Relaxed surfaces of ZrGaGe (I41/amd)

Miller indices refer to the conventional cell with roughly a = 3.8 Å, c = 29.8 Å. A slab's termination, or an adsorbate's site, needn't be the most stable one. Unless it was free, the lattice is the bulk crystal's, which may come from another functional.

A (001) slab (4 Ga, 4 Ge and 4 Zr atoms), relaxed in RPBE:
12
Lattice="3.8863 0 0 0 3.8863 0 0 0 27.9656" pbc="T T F"
Ge 0 1.943 7.589
Zr 1.943 0 7.932
Ga 0 0 10.244
Ga 1.943 1.943 10.203
Zr 0 1.943 12.565
Ge 1.943 0 12.978
Ge 1.943 1.943 14.988
Zr 0 0 15.401
Ga 0 1.943 17.722
Ga 1.943 0 17.763
Zr 1.943 1.943 20.034
Ge 0 0 20.376

A (001) slab with O added as an adsorbate (16 Ga, 16 Ge, 1 O and 16 Zr atoms), relaxed in RPBE with the first 24 atoms held:
49
Lattice="7.7726 0 0 0 7.7726 0 0 0 27.9656" pbc="T T F"
Ge 0 1.943 6.339
Ge 3.886 1.943 6.339
Ge 0 5.829 6.339
Ge 3.886 5.829 6.339
Zr 1.943 0 6.682
Zr 5.829 0 6.682
Zr 1.943 3.886 6.682
Zr 5.829 3.886 6.682
Ga 0 0 8.994
Ga 3.886 0 8.994
Ga 1.943 1.943 8.953
Ga 5.829 1.943 8.953
Ga 0 3.886 8.994
Ga 3.886 3.886 8.994
Ga 1.943 5.829 8.953
Ga 5.829 5.829 8.953
Zr 0 1.943 11.315
Zr 3.886 1.943 11.315
Zr 0 5.829 11.315
Zr 3.886 5.829 11.315
Ge 1.943 0 11.728
Ge 5.829 0 11.728
Ge 1.943 3.886 11.728
Ge 5.829 3.886 11.728
Ge 1.935 1.942 13.725
Ge 5.829 1.947 13.718
Ge 1.935 5.831 13.725
Ge 5.829 5.827 13.718
Zr 3.881 0 14.205
Zr 7.761 0 14.202
Zr 0.003 3.887 14.205
Zr 3.879 3.887 14.186
Ga 1.922 0 16.514
Ga 5.833 0 16.503
Ga 7.756 1.941 16.542
Ga 3.88 1.982 16.467
Ga 5.832 3.887 16.497
Ga 3.88 5.791 16.467
Ga 7.755 5.831 16.542
Ga 1.94 3.886 16.561
Ge 4.05 0 18.665
Zr 5.821 2.065 18.795
Zr 5.821 5.707 18.793
Zr 1.911 1.81 18.929
Zr 1.911 5.963 18.929
Ge 0.082 3.886 19.117
Ge 3.781 3.886 19.255
Ge 7.5 0 19.445
O 1.578 0 20.097

A (001) slab with O added as an adsorbate (16 Ga, 16 Ge, 1 O and 16 Zr atoms), relaxed in RPBE with the first 24 atoms held:
49
Lattice="7.7726 0 0 0 7.7726 0 0 0 27.9656" pbc="T T F"
Ge 0 1.943 6.339
Ge 3.886 1.943 6.339
Ge 0 5.829 6.339
Ge 3.886 5.829 6.339
Zr 1.943 0 6.682
Zr 5.829 0 6.682
Zr 1.943 3.886 6.682
Zr 5.829 3.886 6.682
Ga 0 0 8.994
Ga 3.886 0 8.994
Ga 1.943 1.943 8.953
Ga 5.829 1.943 8.953
Ga 0 3.886 8.994
Ga 3.886 3.886 8.994
Ga 1.943 5.829 8.953
Ga 5.829 5.829 8.953
Zr 0 1.943 11.315
Zr 3.886 1.943 11.315
Zr 0 5.829 11.315
Zr 3.886 5.829 11.315
Ge 1.943 0 11.728
Ge 5.829 0 11.728
Ge 1.943 3.886 11.728
Ge 5.829 3.886 11.728
Ge 1.947 1.939 13.717
Ge 5.826 1.939 13.717
Ge 1.942 5.819 13.72
Ge 5.83 5.819 13.72
Zr 0 3.879 14.202
Zr 3.886 3.885 14.194
Zr 0 7.755 14.198
Zr 3.886 7.764 14.174
Ga 0 1.949 16.467
Ga 3.886 1.947 16.478
Ga 1.938 3.87 16.547
Ga 5.835 3.87 16.547
Ga 0 5.805 16.486
Ga 3.886 5.816 16.535
Ga 1.984 7.763 16.478
Ga 5.789 7.763 16.478
Ge 0 0.175 18.644
Zr 2.074 1.936 18.786
Zr 5.699 1.936 18.786
Zr 1.812 5.799 18.915
Zr 5.96 5.799 18.915
Ge 3.886 3.971 19.105
Ge 3.886 7.669 19.265
Ge 0 3.617 19.39
O 0 5.456 20.073

A (001) slab (16 Ga, 16 Ge and 16 Zr atoms), relaxed in RPBE with the first 24 atoms held:
48
Lattice="7.7726 0 0 0 7.7726 0 0 0 27.9656" pbc="T T F"
Ge 0 1.943 6.339
Ge 3.886 1.943 6.339
Ge 0 5.829 6.339
Ge 3.886 5.829 6.339
Zr 1.943 0 6.682
Zr 5.829 0 6.682
Zr 1.943 3.886 6.682
Zr 5.829 3.886 6.682
Ga 0 0 8.994
Ga 3.886 0 8.994
Ga 1.943 1.943 8.953
Ga 5.829 1.943 8.953
Ga 0 3.886 8.994
Ga 3.886 3.886 8.994
Ga 1.943 5.829 8.953
Ga 5.829 5.829 8.953
Zr 0 1.943 11.315
Zr 3.886 1.943 11.315
Zr 0 5.829 11.315
Zr 3.886 5.829 11.315
Ge 1.943 0 11.728
Ge 5.829 0 11.728
Ge 1.943 3.886 11.728
Ge 5.829 3.886 11.728
Ge 1.938 1.944 13.735
Ge 5.826 1.944 13.735
Ge 1.938 5.83 13.735
Ge 5.826 5.829 13.735
Zr 3.881 0 14.158
Zr 7.768 0 14.161
Zr 3.881 3.887 14.164
Zr 7.768 3.887 14.163
Ga 1.936 0 16.504
Ga 5.816 0 16.502
Ga 3.878 1.944 16.484
Ga 7.764 1.942 16.487
Ga 1.935 3.886 16.506
Ga 5.822 3.887 16.505
Ga 3.878 5.828 16.484
Ga 7.764 5.83 16.487
Zr 1.936 1.94 18.794
Zr 5.818 1.941 18.794
Zr 1.936 5.833 18.794
Zr 5.818 5.831 18.791
Ge 3.878 0 19.14
Ge 7.762 0 19.128
Ge 3.878 3.886 19.13
Ge 7.765 3.886 19.131
